Relaxed surfaces of CoFe2Al (P4/nmm)

Miller indices refer to the conventional cell with roughly a = 4.0 Å, c = 5.8 Å. A slab's termination, or an adsorbate's site, needn't be the most stable one. Unless it was free, the lattice is the bulk crystal's, which may come from another functional.

A (001) slab (4 Al, 4 Co and 8 Fe atoms, net moment 27.8 μB), relaxed in r2SCAN with the first 8 atoms held:
16
Lattice="3.9889 0 0 0 3.9889 0 0 0 24.4285" pbc="T T F"
Fe 0.997 0.997 9.933
Al 2.992 2.992 9.899
Fe 2.992 0.997 11.454
Fe 0.997 2.992 11.454
Al 0.997 0.997 13.008
Fe 2.992 2.992 12.975
Co 2.992 0.997 14.406
Co 0.997 2.992 14.406
Al 0.997 0.997 7.041
Fe 2.992 2.992 7.142
Co 2.992 0.997 8.414
Co 0.997 2.992 8.414
Fe 0.997 0.997 15.839
Al 2.992 2.992 15.794
Fe 2.992 0.997 17.41
Fe 0.997 2.992 17.41

A (111) slab (20 Al, 20 Co and 40 Fe atoms, net moment 131.5 μB), relaxed in r2SCAN:
80
Lattice="5.6412 0 0 0 13.0876 0 0 0 26.8657" pbc="T T F"
Fe 1.435 1.794 7.193
Fe 4.207 1.794 7.193
Al 2.821 12.733 7.618
Al 0 5.981 7.781
Fe 2.821 6.018 7.835
Fe 0 12.795 7.806
Co 1.407 10.773 8.233
Co 4.235 10.773 8.233
Co 1.431 4.059 8.305
Co 4.21 4.059 8.305
Al 2.821 8.778 8.847
Fe 0 8.796 8.955
Fe 2.821 2.237 9.117
Al 0 2.266 9.177
Fe 1.428 6.8 9.595
Fe 4.213 6.8 9.595
Fe 1.418 0.245 9.661
Fe 4.223 0.245 9.661
Fe 2.821 11.327 10.148
Al 2.821 4.803 10.245
Al 0 11.301 10.151
Fe 0 4.824 10.264
Co 1.408 9.411 10.791
Co 4.233 9.411 10.791
Co 1.419 2.947 10.966
Co 4.222 2.947 10.966
Al 0 7.54 11.545
Fe 2.821 7.53 11.527
Fe 0 1.003 11.565
Al 2.821 1.035 11.579
Fe 1.41 12.08 12.107
Fe 4.232 12.08 12.107
Fe 1.414 5.566 12.222
Fe 4.227 5.566 12.222
Fe 0 10.102 12.721
Al 2.821 10.065 12.697
Al 0 3.568 12.827
Fe 2.821 3.604 12.838
Co 1.409 1.681 13.433
Co 4.232 1.681 13.433
Co 1.406 8.224 13.433
Co 4.235 8.224 13.433
Fe 2.821 12.845 14.028
Al 0 12.881 14.039
Fe 0 6.347 14.145
Al 2.821 6.384 14.169
Fe 1.414 10.883 14.643
Fe 4.227 10.883 14.643
Fe 1.41 4.369 14.759
Fe 4.232 4.369 14.759
Al 2.821 2.326 15.287
Fe 0 2.358 15.301
Al 0 8.909 15.32
Fe 2.821 8.919 15.339
Co 1.419 0.415 15.9
Co 4.222 0.415 15.9
Co 1.408 7.038 16.074
Co 4.233 7.038 16.074
Fe 0 11.625 16.602
Al 2.821 11.645 16.621
Al 0 5.148 16.714
Fe 2.821 5.122 16.718
Fe 1.418 3.116 17.205
Fe 4.223 3.116 17.205
Fe 1.428 9.649 17.27
Fe 4.213 9.649 17.27
Al 0 1.095 17.689
Fe 2.821 1.124 17.749
Fe 0 7.653 17.911
Al 2.821 7.671 18.019
Co 1.407 5.676 18.633
Co 4.235 5.676 18.633
Co 1.431 12.39 18.561
Co 4.21 12.39 18.561
Fe 2.821 10.431 19.031
Fe 0 3.654 19.059
Al 0 10.468 19.085
Al 2.821 3.715 19.248
Fe 1.435 1.568 19.673
Fe 4.207 1.568 19.673

A (113) slab (14 Al, 14 Co and 28 Fe atoms, net moment 92.6 μB), relaxed in r2SCAN with the first 20 atoms held:
56
Lattice="5.6412 0 0 2.8206 10.3183 0 0 0 24.9985" pbc="T T F"
Co 4.231 9.071 10.665
Co 7.052 9.071 10.665
Al 2.821 0.709 11.004
Fe 5.641 0.728 11.032
Fe 1.41 2.755 11.472
Fe 4.231 2.755 11.472
Al 2.821 4.802 11.94
Fe 5.641 4.782 11.912
Co 4.231 6.758 12.279
Co 7.052 6.758 12.279
Al 2.821 8.714 12.618
Fe 5.641 8.734 12.646
Fe 1.41 0.442 13.086
Fe 4.231 0.442 13.086
Fe 2.821 2.469 13.526
Al 5.641 2.488 13.554
Co 1.41 4.445 13.893
Co 4.231 4.445 13.893
Al 5.641 6.401 14.232
Fe 2.821 6.421 14.26
Al 2.821 1.436 7.127
Fe 5.641 1.491 7.176
Co 1.401 3.376 7.464
Co 4.241 3.376 7.464
Al 2.821 5.357 7.746
Fe 5.641 5.311 7.946
Fe 4.302 7.364 8.231
Fe 6.98 7.364 8.231
Al 2.821 9.399 8.64
Fe 5.641 9.419 8.752
Co 1.396 1.061 9.028
Co 4.245 1.061 9.028
Al 5.641 3.032 9.439
Fe 2.821 3.056 9.432
Fe 1.422 5.061 9.868
Fe 4.22 5.061 9.868
Fe 2.821 7.091 10.279
Al 5.641 7.093 10.353
Fe 4.224 8.45 14.711
Fe 7.058 8.45 14.711
Al 2.821 0.176 15.16
Fe 5.641 0.158 15.161
Co 1.407 2.133 15.523
Co 4.234 2.133 15.523
Al 2.821 4.114 15.773
Fe 5.641 4.094 15.838
Fe 4.266 6.117 16.397
Fe 7.016 6.117 16.397
Fe 5.641 8.231 16.657
Al 2.821 8.166 16.848
Co 4.234 10.164 17.128
Co 7.049 10.164 17.128
Fe 2.821 1.86 17.407
Al 5.641 1.843 17.55
Fe 1.414 3.98 17.82
Fe 4.228 3.98 17.82
